Relaxed structures: amorphous Ge15In7Se78

A learned potential made each cell by melting and quenching, and DFT then relaxed it at 0 K.

A cell of the glass, with its volume free (Ge15In6Se76), relaxed in r2SCAN+rVV10:
97
Lattice="14.3665 0 0 0 14.3665 0 0 0 14.3665" pbc="T T T"
Se 9.049 1.469 0.018
Ge 2.572 12.742 0.331
Se 11.831 12.696 0.462
Se 4.717 13.704 0.514
Ge 4.382 9.664 0.647
Se 10.212 9.129 0.668
Se 1.918 7.027 0.798
Se 13.061 3.354 0.855
Se 4.245 7.323 0.987
Se 2.699 3.151 1.091
In 9.436 13.514 1.143
Se 2.23 10.578 1.188
Se 8.079 6.315 1.383
Se 0.977 14.169 1.498
Ge 6.302 3.389 2.15
Se 6.158 10.348 2.126
Se 8.384 4.438 2.768
Se 1.3 5.994 2.821
Ge 4.455 14.289 2.752
Se 12.268 0.52 3.106
Se 4.54 4.617 3.167
Se 2.236 0.718 3.292
Se 6.362 1.256 3.271
Se 12.633 7.892 3.471
Se 11.694 5.764 3.6
Se 8.6 13.007 3.599
Se 9.146 10.727 3.686
Se 13.214 11.344 3.745
Se 5.33 9.184 4.07
Se 7.084 7.631 4.193
Se 0.508 7.669 4.239
Se 4.913 12.431 4.197
Se 11.411 2.332 4.356
Se 9.161 1.809 4.689
Ge 5.822 5.71 4.854
Ge 11.184 10.839 4.914
Ge 12.864 13.399 4.869
Se 0.267 3.6 5.129
Se 10.741 5.341 5.713
Se 3.891 13.51 6.065
Se 0.356 14.217 6.056
Se 7.263 4.441 6.262
Se 11.424 8.888 6.278
Se 11.044 12.807 6.277
Se 4.159 6.301 6.46
Se 6.888 0.101 6.603
In 12.735 4.021 6.781
Se 2.771 9.652 6.875
Se 9.031 1.033 6.953
Se 4.138 2.405 7.037
In 1.786 3.427 7.182
Se 0.557 10.368 7.172
Se 8.265 8.142 7.303
Ge 5.237 4.404 7.5
Ge 3.861 11.658 7.551
Se 10.047 9.613 8.035
Ge 13.757 0.415 8.129
Se 6.089 11.058 8.151
Se 11.874 1.865 8.291
Se 1.44 5.643 8.524
Ge 6.88 13.25 8.705
Se 13.539 5.278 9.01
Se 1.14 1.64 9.15
Se 6.926 7.829 9.152
Ge 0.67 11.478 9.279
Se 2.735 12.685 9.342
Se 13.134 12.887 9.432
Se 9.174 13.179 9.394
Se 5.503 4.585 9.873
Se 7.551 5.7 10.025
Se 3.408 8.467 10.006
Se 5.612 0.044 10.362
In 13.524 2.929 10.511
Se 1.138 8.163 10.521
Se 7.359 1.578 10.701
Se 10.566 8.163 11.247
Se 0.359 10.236 11.296
Se 8.978 0.048 11.478
Se 8.57 9.37 11.563
Se 11.354 4.12 11.857
Se 4.664 7.945 11.893
Se 0.823 4.36 12.202
Se 13.294 0.811 12.27
Se 2.779 0.873 12.3
Se 1.906 13.084 12.466
Se 11.218 12.065 12.64
Se 5.222 10.052 12.799
Ge 13.15 4.803 13.315
Ge 9.422 10.651 13.367
Ge 10.661 7.396 13.501
In 11.406 1.992 13.594
Se 9.075 5.604 13.73
In 0.885 2.051 13.763
Se 3.995 4.228 13.863
Se 12.996 7.063 13.885
Se 6.065 3.127 14.139
Se 7.692 11.96 14.233

A cell of the glass, with its volume free (Ge15In8Se79), relaxed in r2SCAN+rVV10:
102
Lattice="14.4966 0 0 0 14.4966 0 0 0 14.4966" pbc="T T T"
Se 11.251 3.549 0.081
Se 4.296 6.754 0.131
Se 4.134 13.493 0.093
In 13.533 14.102 0.109
In 9.308 14.292 0.068
Se 11.39 10.94 0.235
Se 4.002 2.909 0.62
Se 8.196 5.534 0.679
Se 7.615 9.254 0.714
Ge 0.415 2.521 0.899
Ge 9.318 7.627 0.967
Se 2.779 10.155 1.052
Se 4.731 11.52 1.231
Se 13.781 6.266 1.399
Se 13.088 11.791 1.532
Se 2.211 3.826 1.835
Se 7.421 2.297 2.081
Se 13.393 1.312 2.18
Se 10.194 13.653 2.445
Se 10.628 7.544 2.914
Se 3.343 6.865 3.203
Ge 2.699 9.214 3.25
In 7.481 4.802 3.379
Se 7.836 10.386 3.446
In 9.532 1.42 3.537
Se 14.075 5.117 3.495
Se 11.074 3.41 3.571
Se 5.972 14.041 3.58
Se 0.308 9.047 3.656
Se 2.316 1.138 3.893
Se 1.725 13.36 3.857
Se 6.571 7.152 4.194
In 8.252 12.814 4.266
Ge 9.443 8.974 4.404
Se 5.337 3.391 4.596
In 4.057 12.642 4.641
Ge 0.379 6.982 4.85
Se 4.128 10.061 4.902
Se 9.402 4.231 5.052
Se 11.383 9.983 5.341
Se 2.621 6.428 5.407
Se 13.16 14.195 5.471
Se 8.857 0.358 5.846
In 6.305 1.194 5.891
Se 8.197 7.561 5.85
Se 2.117 2.106 6.018
Se 0.062 3.26 6.179
Se 11.765 5.691 6.191
Se 5.526 5.024 6.387
Se 10.322 11.809 6.352
Se 6.779 11.449 6.761
Se 13.684 7.048 6.914
Se 13.615 12.344 6.881
Se 4.342 14.134 7.043
Ge 13.443 1.392 7.148
Se 5.358 8.007 7.576
Se 11.195 1.821 7.737
Se 1.114 13.147 7.763
Se 1.751 9.463 7.897
Se 8.767 10.745 7.85
Se 10.356 5.654 8.078
Se 6.913 2.377 8.225
Se 5.029 3.738 8.285
Ge 5.774 12.822 8.454
Se 2.149 5.757 8.793
Ge 3.265 7.873 8.767
Se 11.383 8.626 8.76
Se 0.149 0.431 8.988
Ge 11.226 3.678 9.17
Se 6.558 8.957 9.338
Se 12.481 10.583 9.453
Se 4.087 11.889 9.863
Se 7.492 13.71 9.855
Se 13.258 4.45 10.057
Se 7.937 7.183 10.093
In 0.41 9.7 10.103
Ge 10.003 8.321 10.702
Se 9.77 3.051 10.985
Ge 1.909 6.491 11.067
Se 3.722 8.027 11.114
Se 0.919 12.091 11.122
Se 6.081 0.446 11.27
Se 13.658 2.625 11.49
Se 14.437 7.634 11.618
Se 5.328 11.114 11.677
Se 9.676 10.365 11.783
Se 10.69 6.459 12.094
Se 6.003 4.624 12.217
Se 1.994 4.469 12.342
Se 12.176 11.089 12.446
Ge 11.488 2.398 12.501
Ge 5.808 13.147 12.849
Se 11.422 14.494 12.865
Se 7.389 8.446 12.965
Se 0.045 11.78 13.276
Ge 4.012 4.671 13.517
Se 1.061 1.063 13.691
Ge 6.46 6.415 13.71
Se 7.795 12.373 13.844
Se 11.195 7.7 13.984
Se 13.555 4.515 14.336
Se 8.485 2.257 14.45

A cell of the glass, with its volume free (Ge15In6Se77), relaxed in r2SCAN+rVV10:
98
Lattice="14.3428 0 0 0 14.3428 0 0 0 14.3428" pbc="T T T"
Se 11.66 4.896 0.117
Se 11.919 0.445 0.296
Se 5.402 0.804 0.299
Se 7.837 12.426 0.265
Se 13.854 6.205 0.507
Se 1.874 7.638 0.459
In 0.101 13.965 0.494
Se 9.899 9.56 0.797
In 11.08 11.927 0.89
Se 0.913 2.43 1.224
Se 2.695 11.146 1.264
In 12.605 2.715 1.351
Se 2.511 13.457 1.394
Se 6.49 5.823 1.455
Se 13.592 11.606 1.689
Ge 6.786 13.941 1.824
Se 13.284 7.99 1.921
Se 8.621 1.038 2.432
Ge 2.385 7.396 2.809
Se 4.284 8.781 3.123
Se 7.588 2.956 3.238
Se 5.863 12.316 3.236
Se 9.725 6.662 3.298
Ge 5.249 6.624 3.394
Se 10.309 12.735 3.432
Se 4.117 1.423 3.535
Se 11.402 3.424 3.516
Se 3.244 5.352 3.651
In 13.009 13.057 3.798
Se 0.261 7.666 3.863
Se 8.093 8.213 3.891
Se 0.121 0.848 3.95
Se 10.867 10.525 4.333
Ge 4.067 13.488 4.346
Se 2.169 12.027 4.513
Se 11.426 7.381 4.797
Ge 12.957 2.412 4.93
Se 6.749 6.848 5.239
Se 7.413 2.615 5.528
Ge 5.193 1.689 5.627
Se 14.275 4.271 5.635
Se 12.675 11.152 5.743
Se 11.573 1.231 6.429
Se 9.062 12.304 6.539
Se 2.663 11.155 6.587
Se 4.855 13.872 6.575
Se 10.457 7.528 6.889
Se 4.207 3.315 7.012
Se 1.953 7.168 7.085
Se 7.831 10.225 7.145
Se 14.219 8.161 7.502
Ge 0.845 3.572 7.699
Se 10.982 5.38 7.746
Se 0.657 13.56 7.651
Se 2.492 1.87 7.781
Se 8.088 13.844 7.98
Ge 13.183 0.748 8.139
Se 6.932 5.202 8.161
In 11.482 11.818 8.159
Se 6.008 10.898 8.368
Se 1.948 5.453 8.659
Se 14.28 11.583 8.814
Ge 9.113 4.971 9.129
Se 13.614 2.79 9.283
Se 10.784 9.622 9.509
Se 9.582 2.705 9.578
Se 11.691 14.053 9.624
Se 0.06 8.65 9.819
Se 3.216 10.267 10.035
Se 8.894 13.028 10.012
Se 5.728 4.843 10.135
Ge 7.065 11.586 10.438
Se 5.842 2.526 10.566
Se 12.643 7.367 10.648
Se 4.579 8.503 10.795
Se 9.126 6.26 11.155
In 13.426 12.301 11.26
Se 5.549 13.229 11.312
Ge 8.07 2.688 11.401
Se 13.979 5.548 11.543
Se 3.108 6.796 11.493
Se 2.542 13.655 11.645
Ge 10.191 10.155 11.732
Se 7.797 9.977 12.012
Ge 2.472 11.269 12.12
Se 0.366 0.088 12.169
Se 12.313 4.142 12.226
Se 10.983 12.298 12.481
Se 8.536 4.605 12.736
Se 0.348 10.497 12.736
Se 8.82 0.983 12.808
Ge 6.856 14.039 13.147
Se 11.112 8.64 13.342
Se 1.731 3.391 13.501
Ge 3.722 6.485 13.775
Se 4.096 10.733 13.764
Se 3.853 4.126 14.175
Se 5.86 7.435 14.224

A cell of the glass, with its volume free (Ge15In8Se79), relaxed in r2SCAN+rVV10:
102
Lattice="14.4027 0 0 0 14.4027 0 0 0 14.4027" pbc="T T T"
Se 11.624 13.048 0.592
Se 1.666 14.121 0.73
Se 12.214 6.022 0.95
Se 6.279 0.695 1.147
Ge 6.46 9.912 1.246
Se 2.068 5.798 1.317
Se 0.749 3.793 1.398
Se 4.246 10.817 1.366
Ge 11.029 0.742 1.451
Ge 8.212 2.029 1.608
Se 0.309 10.478 1.655
In 5.206 4.387 1.901
In 13.907 12.93 1.89
Se 7.838 4.318 2.009
Se 7.824 11.696 2.073
Se 12.913 1.869 2.415
Se 4.675 6.904 2.418
Se 6.866 7.863 2.43
Se 11.843 9.34 2.464
Se 2.225 0.721 2.814
Se 9.484 0.888 3.267
Ge 5.525 0.646 3.397
Se 9.822 8.557 3.433
Se 3.711 13.559 3.689
Se 13.239 0.075 3.905
Se 4.58 2.799 4
Ge 8.789 10.633 3.966
Se 0.547 7.692 4.23
Se 11.947 5.458 4.742
In 12.546 10.389 4.723
Se 10.5 12.131 4.864
Se 6.71 3.95 4.981
Se 3.844 9.86 4.988
Se 0.439 11.549 5.105
Se 7.061 14.387 5.08
Se 0.253 3.136 5.294
Se 8.418 6.005 5.318
Se 3.326 5.854 5.459
Ge 1.541 9.476 5.486
Se 7.275 10.56 5.758
Ge 13.388 7.019 5.904
Se 1.614 1.418 6.238
Se 10.423 5.193 6.479
Ge 1.591 4.626 6.63
Se 6.903 7.334 6.555
Se 5.58 0.69 6.83
Se 12.288 8.854 6.819
Ge 5.052 5.767 7.105
In 9.302 11.46 7.158
Se 9.745 0.813 7.299
Se 6.218 3.727 7.292
Ge 3.699 10.358 7.321
Se 0.021 6.004 7.798
Se 1.791 9.054 7.845
Se 3.021 12.562 7.9
Se 2.352 2.855 8.027
Se 12.772 12.903 8.113
Se 5.181 13.375 8.322
Se 5.661 9.751 8.567
Se 8.693 13.544 8.572
Ge 11.649 0.499 8.687
Se 10.08 9.579 8.845
Se 13.093 2.434 8.861
Se 3.722 5.978 9.113
Se 8.781 5.553 9.303
Se 10.978 5.838 10.038
Se 1.374 0.234 10.211
Se 4.698 4.176 10.256
In 12.537 11.603 10.325
Se 7.359 7.089 10.367
Se 13.024 9.054 10.387
Se 4.537 9.024 10.51
Se 8.767 10.471 10.598
Se 6.48 1.098 10.659
Se 10.814 0.474 10.914
Se 1.382 12.373 10.865
Se 8.104 2.643 11.038
Ge 12.3 2.32 11.074
Se 2.93 1.284 11.577
Ge 6.092 5.513 11.661
Se 11.249 4.366 11.872
Se 0.438 8.755 11.863
Se 10.226 11.73 11.913
Se 1.282 4.913 12.049
Se 6.983 13.723 12.228
Se 4.79 12.882 12.327
Ge 5.042 10.516 12.36
Se 13.907 12.679 12.385
Se 10.985 7.992 12.554
Se 7.531 4.075 12.858
Se 4.727 6.846 13.099
Se 13.346 1.931 13.183
Se 7.052 9.687 13.338
Ge 3.036 5.243 13.597
In 1.657 2.073 13.738
In 13.59 4.612 13.67
Se 11.079 10.085 13.7
In 13.882 10.299 13.662
Se 3.236 9.953 13.83
Se 4.219 3.216 14.09
Se 9.763 1.874 14.2
Se 10.212 6.581 14.289

A cell of the glass, with its volume free (Ge15In6Se77), relaxed in r2SCAN+rVV10:
98
Lattice="14.3224 0 0 0 14.3224 0 0 0 14.3224" pbc="T T T"
Se 6.325 10.06 0.118
In 11.343 11.75 0.145
Se 13.948 11.686 0.342
In 12.789 7.894 0.486
In 10.06 4.026 0.63
Se 10.462 9.175 0.623
Se 14.165 2.277 1.108
Se 4.556 6.405 1.146
Se 13.957 4.535 1.661
Ge 10.833 0.706 1.847
Se 3.162 11.526 1.926
Se 6.45 13.197 1.969
Se 2.001 13.493 2.024
Se 0.48 8.023 2.121
Se 5.744 4.622 2.184
Se 7.039 10.93 2.197
Se 10.231 12.79 2.206
Se 7.8 7.383 2.261
Se 13.036 1.026 2.729
Se 3.659 0.683 2.908
Ge 9.792 8.535 2.854
Se 9.101 1.773 3.15
Se 10.039 3.932 3.217
Se 11.338 6.873 3.486
Ge 13.37 8.059 3.956
Se 3.691 8.668 4.193
Se 2.808 10.779 4.205
Se 2.418 1.899 4.442
Se 5.473 5.161 4.433
Se 13.114 10.376 4.404
Ge 6.971 7.042 4.487
Se 9.425 10.185 4.553
Se 1.69 5.62 4.852
Se 6.762 0.435 5.341
Se 6.377 12.451 5.314
Se 11.412 13.68 5.303
Se 5.755 8.87 5.431
Se 14.013 6.555 5.71
Se 13.333 2.838 5.81
Se 8.692 6.48 5.992
In 9.32 0.722 6.13
Se 0.612 13.502 6.254
Se 2.431 0.654 6.445
Ge 9.507 8.673 6.409
Ge 13.033 0.584 6.536
Se 9.516 3.202 6.811
Se 2.915 6.071 6.805
Ge 12.898 10.128 6.768
Se 11.709 8.115 7.204
Se 0.954 9.853 7.162
Se 5.393 1.86 7.375
Ge 11.732 3.077 7.55
In 7.522 11.802 7.568
Se 2.46 3.931 7.806
Se 11.987 11.869 8.068
Se 8.172 9.409 8.185
Se 4.282 8.877 8.417
Se 8.887 13.82 8.525
Se 12.259 1.076 8.741
Se 12.126 5.108 8.726
Se 4.968 6.694 8.931
Se 4.33 3.409 9.025
Se 1.535 11.024 9.124
In 6.461 0.336 9.18
Se 5.49 12.134 9.435
Se 0.723 7.268 9.529
Se 7.834 4.61 9.941
Ge 2.423 8.925 9.909
Se 2.549 0.086 10.043
Se 12.578 10.636 10.062
Se 9.317 2.919 10.624
Se 0.35 3.367 10.629
Ge 11.203 4.346 10.74
Se 7.281 11.697 10.995
Se 10.536 10.256 11.097
Ge 4.904 7.005 11.345
Ge 1.142 1.297 11.528
Se 6.101 1.332 11.545
Se 0.235 6.655 11.726
Ge 4.025 0.302 11.913
Se 12.72 2.94 11.948
Se 10.586 6.387 11.853
Se 7.072 7.867 11.866
Ge 8.251 5.807 11.971
Se 13.536 14.297 12.05
Se 3.453 8.749 12.052
Se 4.252 4.862 12.163
Se 10.14 12.282 12.231
Se 0.336 12.263 12.508
Se 13.931 8.768 12.634
Se 3.953 12.451 12.904
Ge 6.25 12.09 13.116
Se 2.681 1.686 13.299
Se 7.754 4.631 13.91
Se 10.541 1.587 14.004
Se 2.987 5.47 14.066
Se 12.391 5.312 14.295
Se 7.438 13.798 14.287

A cell of the glass, with its volume free (Ge15In8Se79), relaxed in r2SCAN+rVV10:
102
Lattice="14.6196 0 0 0 14.6196 0 0 0 14.6196" pbc="T T T"
Se 11.889 1.511 0.124
Se 6.942 3.519 0.192
Se 5.552 7.568 0.166
Se 13.754 0.073 0.28
Se 4.317 11.341 0.324
Se 5.069 2.121 0.405
Ge 3.333 6.77 0.504
Se 1.623 8.291 1.024
Se 0.587 3.569 1.215
Se 13.113 4.6 1.424
Ge 6.322 12.003 1.415
In 9.93 10.353 1.683
Se 11.387 12.57 1.737
Ge 0.102 1.361 2.012
Se 3.978 5.197 2.174
Se 7.416 10.109 2.226
Se 2.109 12.922 2.307
Ge 11.2 1.607 2.428
Se 13.049 9.341 2.641
Se 2.27 0.651 2.692
Se 10.086 3.694 2.794
Se 13.263 11.684 2.884
Se 13.608 6.216 3.064
Se 5.799 13.563 3.148
Se 9.435 0.185 3.212
Se 6.266 2.674 3.432
Se 10.949 8.939 3.6
Se 13.131 1.329 3.77
Ge 8.551 2.286 3.921
Ge 3.853 12.453 3.867
Se 4.058 10.104 4.09
Se 1.623 3.347 4.316
Ge 2.87 5.409 4.258
Se 1.878 7.506 4.532
Se 12.344 5.915 4.997
Se 5.537 1.413 5.29
Se 0.482 10.207 5.53
Se 4.665 5.25 5.828
Ge 2.799 10.642 6.043
Se 3.168 12.991 6.081
Se 8.699 2.494 6.324
Se 11.019 2.724 6.263
Se 2.015 2.501 6.488
Ge 4.317 3.042 6.556
In 0.316 7.413 6.621
Se 13.872 4.96 6.701
Se 14.088 11.924 6.795
Se 8.986 7.22 6.851
Se 11.533 0.486 6.993
Se 13.823 0.765 7.186
Se 7.136 10.936 7.402
Se 12.679 8.443 7.726
Se 7.711 5.472 7.78
Se 3.464 9.599 8.085
Se 6.073 14.26 8.162
Se 9.337 10.727 8.257
Se 5.889 6.729 8.498
Se 5.015 3.148 8.806
Se 1.869 7.94 8.795
In 12.495 6.053 8.934
Ge 9.103 8.437 8.902
Se 0.397 11.837 8.964
Se 5.816 12.01 8.979
Se 2.341 0.26 9.218
Se 0.91 4.16 9.161
In 13.713 2.288 9.321
Se 11.303 3.618 9.319
Ge 4.608 0.93 9.522
In 14.308 9.392 9.563
Se 10.457 14.311 9.919
Se 6.975 8.115 10.127
Se 8.597 1.024 10.18
Se 12.283 11.734 10.254
Se 14.548 5.83 10.548
Se 10.606 7.537 10.532
Se 7.34 4.179 11.029
Se 13.619 0.574 11.27
Se 10.137 12.316 11.312
Ge 1.308 0.299 11.411
Se 5.376 0.849 11.737
Se 11.155 3.801 11.735
In 8.561 6.333 11.734
Ge 9.013 2.742 11.821
Se 3.716 9.39 11.78
Se 1.93 12.63 11.822
Se 13.972 8.644 12.051
Se 4.361 4.808 12.182
Se 6.86 12.451 12.538
Se 7.396 10.174 12.757
In 12.926 11.073 12.77
Ge 4.115 2.513 12.873
Se 1.804 2 12.974
Se 2.418 5.643 13.209
In 1.606 9.278 13.25
Ge 5.216 9.595 13.595
Se 11.001 12.696 13.62
Se 0.733 11.888 13.743
Se 10.842 9.521 13.918
Se 8.736 2.154 14.137
Se 8.852 6.598 14.285
Se 11.118 7.177 14.286
Se 7.614 13.366 14.566
